Relaxed surfaces of RhO2 (P42/mnm)

Miller indices refer to the conventional cell with roughly a = 4.5 Å, c = 3.1 Å. A slab's termination, or an adsorbate's site, needn't be the most stable one. Unless it was free, the lattice is the bulk crystal's, which may come from another functional.

A (110) slab with OH added as an adsorbate (1 H, 25 O and 12 Rh atoms), relaxed in RPBE with the first 22 atoms held:
38
Lattice="6.2495 0 0 0 6.4631 0 0 0 23.3007" pbc="T T F"
O 0 0 5.931
O 3.125 0 5.931
O 1.562 2.006 7.04
O 4.687 2.006 7.04
O 1.562 4.457 7.04
O 4.687 4.457 7.04
Rh 1.562 0 7.126
Rh 4.687 0 7.126
Rh 0 3.232 7.22
Rh 3.125 3.232 7.22
O 0 0 8.405
O 3.125 0 8.405
O 0 3.232 9.142
O 3.125 3.232 9.142
Rh 0 0 10.4
Rh 3.125 0 10.4
O 1.562 1.252 10.4
O 4.687 1.252 10.4
Rh 1.562 3.232 10.4
Rh 4.687 3.232 10.4
O 1.562 5.211 10.4
O 4.687 5.211 10.4
O 3.122 3.229 11.635
O 0.003 3.227 11.665
O 0.003 0.001 12.384
O 3.122 0.002 12.387
Rh 3.13 3.226 13.544
O 4.678 4.466 13.642
Rh 1.563 0 13.66
O 1.572 1.996 13.691
O 4.672 1.986 13.695
Rh 0.001 3.228 13.695
O 1.584 4.463 13.731
Rh 4.686 6.46 13.656
O 0 6.441 14.85
O 3.126 6.455 14.859
O 6.139 3.244 15.63
H 0.638 3.764 15.983

A (110) slab with O2H added as an adsorbate (1 H, 26 O and 12 Rh atoms), relaxed in RPBE with the first 22 atoms held:
39
Lattice="6.2495 0 0 0 6.4631 0 0 0 23.3007" pbc="T T F"
O 0 0 5.931
O 3.125 0 5.931
O 1.562 2.006 7.04
O 4.687 2.006 7.04
O 1.562 4.457 7.04
O 4.687 4.457 7.04
Rh 1.562 0 7.126
Rh 4.687 0 7.126
Rh 0 3.232 7.22
Rh 3.125 3.232 7.22
O 0 0 8.405
O 3.125 0 8.405
O 0 3.232 9.142
O 3.125 3.232 9.142
Rh 0 0 10.4
Rh 3.125 0 10.4
O 1.562 1.252 10.4
O 4.687 1.252 10.4
Rh 1.562 3.232 10.4
Rh 4.687 3.232 10.4
O 1.562 5.211 10.4
O 4.687 5.211 10.4
O 3.129 3.206 11.636
O 6.246 3.214 11.667
O 3.13 0.008 12.388
O 6.247 0.005 12.384
Rh 3.131 3.229 13.547
O 1.58 4.473 13.641
O 1.583 1.989 13.695
O 4.68 1.992 13.721
Rh 0.017 3.228 13.674
O 4.673 4.468 13.686
Rh 1.567 6.462 13.652
Rh 4.688 6.46 13.661
O 0.008 6.45 14.856
O 3.123 6.442 14.864
O 6.212 3.374 15.631
O 1.247 3.4 16.238
H 1.183 4.23 16.758

A (310) slab (32 O and 16 Rh atoms, net moment 11.2 μB), relaxed in r2SCAN with the first 20 atoms held:
48
Lattice="3.0887 0 0 0 14.2141 0 0 0 27.3636" pbc="T T F"
O 1.544 1.741 11.434
O 0 13.663 11.665
Rh 0 2.843 11.985
Rh 1.544 9.95 11.985
O 0 6.236 12.305
O 1.544 3.944 12.536
O 1.544 11.691 12.856
O 0 9.399 13.087
Rh 1.544 5.686 13.406
Rh 0 12.793 13.406
O 0 1.972 13.726
O 1.544 13.894 13.957
O 1.544 7.427 14.277
O 0 5.135 14.508
Rh 1.544 1.421 14.828
Rh 0 8.528 14.828
O 0 11.922 15.148
O 1.544 9.63 15.379
O 1.544 3.163 15.698
O 0 0.871 15.929
O 1.544 0.416 7.095
Rh 0 1.369 7.764
O 0 4.825 8.06
O 1.544 2.558 8.164
O 1.544 10.367 8.52
Rh 1.544 4.282 9.111
Rh 0 11.326 9.176
O 0 0.62 9.504
O 1.544 12.535 9.56
O 1.544 6.058 9.959
O 0 3.713 10.236
Rh 0 7.088 10.612
Rh 1.544 14.213 10.563
O 0 10.57 10.919
O 1.544 8.252 11.016
Rh 0 4.264 16.246
Rh 1.544 11.355 16.268
O 0 7.74 16.609
O 1.544 5.388 16.752
O 1.544 13.082 17.182
O 0 10.819 17.339
Rh 0 0.015 17.624
Rh 1.544 7.054 17.663
O 0 3.435 18.003
O 1.544 0.97 18.42
O 0 6.704 18.77
Rh 1.544 2.784 19.082
O 0 2.519 20.205
